Relaxed structures: Im-3m Li(110) on Fm-3m Co2FeAl(110)

8 cells of Li(110) on 3 of Co2FeAl(110), with [001] along [1-1-2]; the film is strained by −0.5% and −0.5% in the plane and +0.3% along its normal. The learned potential PET-MAD placed the film on the substrate, for up to three pairs of terminations. DFT then relaxed up to 6 Å on each side of the interface, with the rest of the substrate held and the rest of the film rigid, and the same atoms of each slab alone.

The interface (Al18Co36Fe18Li40), relaxed in r2SCAN+rVV10:
112
Lattice="3.9907 5.6437 0 -7.9814 5.6437 0 0 0 35.84" pbc="T T F"
Co 0 1.411 6.901
Fe -1.995 2.822 6.901
Fe 1.995 2.822 6.901
Co -3.991 4.233 6.901
Co 0 4.233 6.901
Al -5.986 5.644 6.901
Al -1.995 5.644 6.901
Al 1.995 5.644 6.901
Co -3.991 7.055 6.901
Co 0 7.055 6.901
Fe -1.995 8.466 6.901
Co -3.991 9.877 6.901
Fe 0 0 8.896
Co -1.995 1.411 8.896
Al -3.991 2.822 8.896
Al 0 2.822 8.896
Co -5.986 4.233 8.896
Co -1.995 4.233 8.896
Co 1.995 4.233 8.896
Fe -3.991 5.644 8.896
Fe 0 5.644 8.896
Co -5.986 7.055 8.896
Co -1.995 7.055 8.896
Al -3.991 8.466 8.896
Co 0 1.411 10.891
Fe -1.995 2.822 10.891
Fe 1.995 2.822 10.891
Co -3.991 4.233 10.891
Co 0 4.233 10.891
Al -5.986 5.644 10.891
Al -1.995 5.644 10.891
Al 1.995 5.644 10.891
Co -3.991 7.055 10.891
Co 0 7.055 10.891
Fe -1.995 8.466 10.891
Co -3.991 9.877 10.891
Co -1.991 1.412 12.888
Al 0.004 2.825 12.879
Co -1.997 4.232 12.891
Co 1.998 4.234 12.894
Fe -7.979 5.643 12.891
Fe -3.991 5.646 12.887
Fe 0.002 5.641 12.888
Co -5.985 7.054 12.894
Co -1.992 7.053 12.895
Al -3.99 8.463 12.883
Al -0.001 8.463 12.878
Co -1.996 9.874 12.89
Co 0.001 1.43 14.896
Fe -1.992 2.821 14.886
Co -3.993 4.224 14.883
Co 0.008 4.221 14.899
Al -5.985 5.63 14.863
Al -1.993 5.637 14.875
Al 1.998 5.658 14.863
Co -3.99 7.062 14.901
Co 0.002 7.057 14.889
Fe -5.981 8.465 14.912
Fe -1.999 8.462 14.906
Co -3.987 9.861 14.901
Fe -0.001 0.013 16.816
Co -2.01 4.194 16.843
Co 2.01 4.325 16.849
Fe -3.961 5.644 16.829
Fe -0.019 5.629 16.834
Al 0.045 2.828 16.949
Co -5.987 4.312 16.941
Co -5.987 6.961 16.856
Co -1.98 7.031 16.85
Al -4.008 8.462 16.949
Al -0.022 8.468 16.887
Co 1.993 7.005 16.951
Li -0.574 1.384 19.196
Li -4.414 4.331 19.174
Li 1.586 4.315 19.219
Li -1.402 4.364 19.198
Li -5.531 7.129 19.224
Li -2.536 7.15 19.218
Li 0.469 7.067 19.183
Li -3.387 10.04 19.179
Li -2.643 3.011 21.735
Li 0.368 2.995 21.75
Li -1.625 8.657 21.75
Li -6.669 5.836 21.795
Li -3.661 5.819 21.785
Li -0.675 5.846 21.785
Li 2.327 5.816 21.791
Li -4.621 8.668 21.763
Li -0.653 1.597 24.324
Li -4.644 4.419 24.324
Li -1.651 4.419 24.324
Li 1.342 4.419 24.324
Li -5.641 7.241 24.324
Li -2.648 7.241 24.324
Li 0.345 7.241 24.324
Li -3.646 10.062 24.324
Li -2.643 3.011 26.745
Li 0.35 3.011 26.745
Li -6.634 5.833 26.745
Li -3.641 5.833 26.745
Li -0.648 5.833 26.745
Li 2.345 5.833 26.745
Li -4.639 8.655 26.745
Li -1.646 8.655 26.745
Li -0.662 1.614 29.111
Li -4.652 4.436 29.111
Li -1.659 4.436 29.111
Li 1.334 4.436 29.111
Li -5.65 7.258 29.111
Li -2.657 7.258 29.111
Li 0.336 7.258 29.111
Li -3.655 10.08 29.111

The strained slab of Im-3m Li(110) alone (Li40), relaxed in r2SCAN+rVV10:
40
Lattice="3.9907 5.6437 0 -7.9814 5.6437 0 0 0 23.04" pbc="T T F"
Li -0.674 1.608 6.736
Li -4.664 4.43 6.736
Li -1.671 4.43 6.736
Li 1.322 4.43 6.736
Li -5.662 7.252 6.736
Li -2.669 7.252 6.736
Li 0.324 7.252 6.736
Li -3.667 10.074 6.736
Li -2.657 3.006 9.101
Li 0.336 3.006 9.101
Li -6.647 5.828 9.101
Li -3.654 5.828 9.101
Li -0.661 5.828 9.101
Li 2.332 5.828 9.101
Li -4.652 8.65 9.101
Li -1.659 8.65 9.101
Li -0.664 1.589 11.517
Li -4.655 4.411 11.517
Li -1.662 4.411 11.517
Li 1.331 4.411 11.517
Li -5.652 7.233 11.517
Li -2.659 7.233 11.517
Li 0.334 7.233 11.517
Li -3.657 10.055 11.517
Li -2.654 3.004 13.938
Li 0.339 3.004 13.938
Li -6.645 5.826 13.938
Li -3.652 5.826 13.938
Li -0.659 5.826 13.938
Li 2.334 5.826 13.938
Li -4.65 8.647 13.938
Li -1.657 8.647 13.938
Li -0.673 1.607 16.304
Li -4.663 4.429 16.304
Li -1.67 4.429 16.304
Li 1.323 4.429 16.304
Li -5.661 7.251 16.304
Li -2.668 7.251 16.304
Li 0.325 7.25 16.304
Li -3.666 10.072 16.304
